Relaxed surfaces of YTh2GeSi4 (Amm2)

Miller indices refer to the conventional cell with roughly a = 4.3 Å, b = 11.7 Å, c = 6.7 Å. A slab's termination, or an adsorbate's site, needn't be the most stable one. Unless it was free, the lattice is the bulk crystal's, which may come from another functional.

A (010) slab with NH added as an adsorbate (Ge8HNSi32Th16Y8), relaxed in RPBE with the first 48 atoms held:
66
Lattice="8.7403 0 0 0 13.6395 0 0 0 27.4296" pbc="T T F"
Ge 2.185 11.384 6.386
Ge 6.555 11.384 6.386
Y 0 9.337 6.733
Y 4.37 9.337 6.733
Si 2.185 7.797 8.116
Si 6.555 7.797 8.116
Si 2.185 1.104 8.377
Si 6.555 1.104 8.377
Si 2.185 3.538 8.43
Si 6.555 3.538 8.43
Si 2.185 10.223 8.509
Si 6.555 10.223 8.509
Th 0 12.516 8.497
Th 4.37 12.516 8.497
Th 0 5.635 8.67
Th 4.37 5.635 8.67
Th 0 2.26 10.308
Th 4.37 2.26 10.308
Si 2.185 6.821 10.394
Si 6.555 6.821 10.394
Th 0 9.057 10.407
Th 4.37 9.057 10.407
Si 2.185 0.051 10.53
Si 6.555 0.051 10.53
Si 2.185 4.437 10.723
Si 6.555 4.437 10.723
Si 2.185 11.296 10.687
Si 6.555 11.296 10.687
Ge 2.185 1.729 12.465
Ge 6.555 1.729 12.465
Y 0 5.759 12.465
Y 4.37 5.759 12.465
Ge 2.185 8.261 12.465
Ge 6.555 8.261 12.465
Y 0 12.648 12.465
Y 4.37 12.648 12.465
Si 2.185 4.437 14.207
Si 6.555 4.437 14.207
Si 2.185 11.296 14.243
Si 6.555 11.296 14.243
Si 2.185 0.051 14.4
Si 6.555 0.051 14.4
Si 2.185 6.821 14.535
Si 6.555 6.821 14.535
Th 0 9.057 14.522
Th 4.37 9.057 14.522
Th 0 2.26 14.622
Th 4.37 2.26 14.622
Th 4.37 5.637 16.266
Si 2.167 10.279 16.435
Si 6.572 10.28 16.436
Si 2.187 3.55 16.495
Si 6.554 3.55 16.495
Th -0.001 12.51 16.479
Th 4.369 12.535 16.45
Si 2.174 1.114 16.557
Si 6.566 1.114 16.557
Th 0 5.771 16.748
Si 2.301 7.898 16.663
Si 6.441 7.898 16.662
Y 4.37 9.364 18.216
Y 0 9.034 18.265
Ge 2.159 11.339 18.593
Ge 6.574 11.347 18.592
N 8.736 6.767 18.698
H 8.722 6.491 19.688

A (010) slab with NH added as an adsorbate (Ge8HNSi32Th16Y8), relaxed in RPBE with the first 48 atoms held:
66
Lattice="8.7403 0 0 0 13.6395 0 0 0 27.4296" pbc="T T F"
Ge 2.185 11.384 6.386
Ge 6.555 11.384 6.386
Y 0 9.337 6.733
Y 4.37 9.337 6.733
Si 2.185 7.797 8.116
Si 6.555 7.797 8.116
Si 2.185 1.104 8.377
Si 6.555 1.104 8.377
Si 2.185 3.538 8.43
Si 6.555 3.538 8.43
Si 2.185 10.223 8.509
Si 6.555 10.223 8.509
Th 0 12.516 8.497
Th 4.37 12.516 8.497
Th 0 5.635 8.67
Th 4.37 5.635 8.67
Th 0 2.26 10.308
Th 4.37 2.26 10.308
Si 2.185 6.821 10.394
Si 6.555 6.821 10.394
Th 0 9.057 10.407
Th 4.37 9.057 10.407
Si 2.185 0.051 10.53
Si 6.555 0.051 10.53
Si 2.185 4.437 10.723
Si 6.555 4.437 10.723
Si 2.185 11.296 10.687
Si 6.555 11.296 10.687
Ge 2.185 1.729 12.465
Ge 6.555 1.729 12.465
Y 0 5.759 12.465
Y 4.37 5.759 12.465
Ge 2.185 8.261 12.465
Ge 6.555 8.261 12.465
Y 0 12.648 12.465
Y 4.37 12.648 12.465
Si 2.185 4.437 14.207
Si 6.555 4.437 14.207
Si 2.185 11.296 14.243
Si 6.555 11.296 14.243
Si 2.185 0.051 14.4
Si 6.555 0.051 14.4
Si 2.185 6.821 14.535
Si 6.555 6.821 14.535
Th 0 9.057 14.522
Th 4.37 9.057 14.522
Th 0 2.26 14.622
Th 4.37 2.26 14.622
Th 4.377 5.64 16.265
Th 8.725 5.693 16.393
Si 2.172 10.1 16.442
Si 6.554 10.282 16.422
Th 0.017 12.5 16.45
Th 4.339 12.508 16.438
Si 2.185 3.544 16.491
Si 6.556 3.535 16.502
Si 2.176 1.111 16.554
Si 6.554 1.098 16.559
Si 6.471 7.873 16.705
Si 2.25 7.676 17.011
N 0.896 7.078 18.177
Y 8.717 9.242 18.212
Y 4.373 9.365 18.232
Ge 2.157 11.36 18.524
Ge 6.542 11.388 18.569
H 1.342 6.602 18.974

A (010) slab with NH added as an adsorbate (Ge8HNSi32Th16Y8), relaxed in RPBE with the first 48 atoms held:
66
Lattice="8.7403 0 0 0 13.6395 0 0 0 27.4296" pbc="T T F"
Ge 2.185 11.384 6.386
Ge 6.555 11.384 6.386
Y 0 9.337 6.733
Y 4.37 9.337 6.733
Si 2.185 7.797 8.116
Si 6.555 7.797 8.116
Si 2.185 1.104 8.377
Si 6.555 1.104 8.377
Si 2.185 3.538 8.43
Si 6.555 3.538 8.43
Si 2.185 10.223 8.509
Si 6.555 10.223 8.509
Th 0 12.516 8.497
Th 4.37 12.516 8.497
Th 0 5.635 8.67
Th 4.37 5.635 8.67
Th 0 2.26 10.308
Th 4.37 2.26 10.308
Si 2.185 6.821 10.394
Si 6.555 6.821 10.394
Th 0 9.057 10.407
Th 4.37 9.057 10.407
Si 2.185 0.051 10.53
Si 6.555 0.051 10.53
Si 2.185 4.437 10.723
Si 6.555 4.437 10.723
Si 2.185 11.296 10.687
Si 6.555 11.296 10.687
Ge 2.185 1.729 12.465
Ge 6.555 1.729 12.465
Y 0 5.759 12.465
Y 4.37 5.759 12.465
Ge 2.185 8.261 12.465
Ge 6.555 8.261 12.465
Y 0 12.648 12.465
Y 4.37 12.648 12.465
Si 2.185 4.437 14.207
Si 6.555 4.437 14.207
Si 2.185 11.296 14.243
Si 6.555 11.296 14.243
Si 2.185 0.051 14.4
Si 6.555 0.051 14.4
Si 2.185 6.821 14.535
Si 6.555 6.821 14.535
Th 0 9.057 14.522
Th 4.37 9.057 14.522
Th 0 2.26 14.622
Th 4.37 2.26 14.622
Th 4.374 5.645 16.267
Th 8.736 5.645 16.267
Si 2.185 10.273 16.369
Th 4.421 12.506 16.428
Th 8.689 12.506 16.428
Si 2.185 3.54 16.501
Si 6.555 3.545 16.496
Si 6.555 10.184 16.462
Si 2.185 1.09 16.551
Si 6.555 1.11 16.553
Si 2.185 7.814 16.729
Si 6.555 7.787 16.84
Y 0.182 9.363 18.32
Y 4.186 9.362 18.32
Ge 2.185 11.605 18.526
Ge 6.554 11.344 18.582
N 2.185 9.783 19.502
H 2.183 10.032 20.501

A (010) slab with NH2 added as an adsorbate (Ge8H2NSi32Th16Y8), relaxed in RPBE with the first 48 atoms held:
67
Lattice="8.7403 0 0 0 13.6395 0 0 0 27.4296" pbc="T T F"
Ge 2.185 11.384 6.386
Ge 6.555 11.384 6.386
Y 0 9.337 6.733
Y 4.37 9.337 6.733
Si 2.185 7.797 8.116
Si 6.555 7.797 8.116
Si 2.185 1.104 8.377
Si 6.555 1.104 8.377
Si 2.185 3.538 8.43
Si 6.555 3.538 8.43
Si 2.185 10.223 8.509
Si 6.555 10.223 8.509
Th 0 12.516 8.497
Th 4.37 12.516 8.497
Th 0 5.635 8.67
Th 4.37 5.635 8.67
Th 0 2.26 10.308
Th 4.37 2.26 10.308
Si 2.185 6.821 10.394
Si 6.555 6.821 10.394
Th 0 9.057 10.407
Th 4.37 9.057 10.407
Si 2.185 0.051 10.53
Si 6.555 0.051 10.53
Si 2.185 4.437 10.723
Si 6.555 4.437 10.723
Si 2.185 11.296 10.687
Si 6.555 11.296 10.687
Ge 2.185 1.729 12.465
Ge 6.555 1.729 12.465
Y 0 5.759 12.465
Y 4.37 5.759 12.465
Ge 2.185 8.261 12.465
Ge 6.555 8.261 12.465
Y 0 12.648 12.465
Y 4.37 12.648 12.465
Si 2.185 4.437 14.207
Si 6.555 4.437 14.207
Si 2.185 11.296 14.243
Si 6.555 11.296 14.243
Si 2.185 0.051 14.4
Si 6.555 0.051 14.4
Si 2.185 6.821 14.535
Si 6.555 6.821 14.535
Th 0 9.057 14.522
Th 4.37 9.057 14.522
Th 0 2.26 14.622
Th 4.37 2.26 14.622
Th 4.37 5.634 16.26
Si 2.174 10.265 16.429
Si 6.567 10.265 16.429
Th 4.37 12.527 16.448
Si 2.178 3.553 16.499
Si 6.563 3.553 16.499
Th 0 5.736 16.485
Th 0 12.508 16.466
Si 2.174 1.112 16.557
Si 6.566 1.112 16.557
Si 2.287 7.867 16.699
Si 6.454 7.867 16.699
Y 0 9.099 18.218
Y 4.37 9.358 18.205
Ge 2.154 11.34 18.584
Ge 6.586 11.34 18.584
N 0 6.74 18.827
H 0.818 6.424 19.363
H 7.923 6.424 19.363
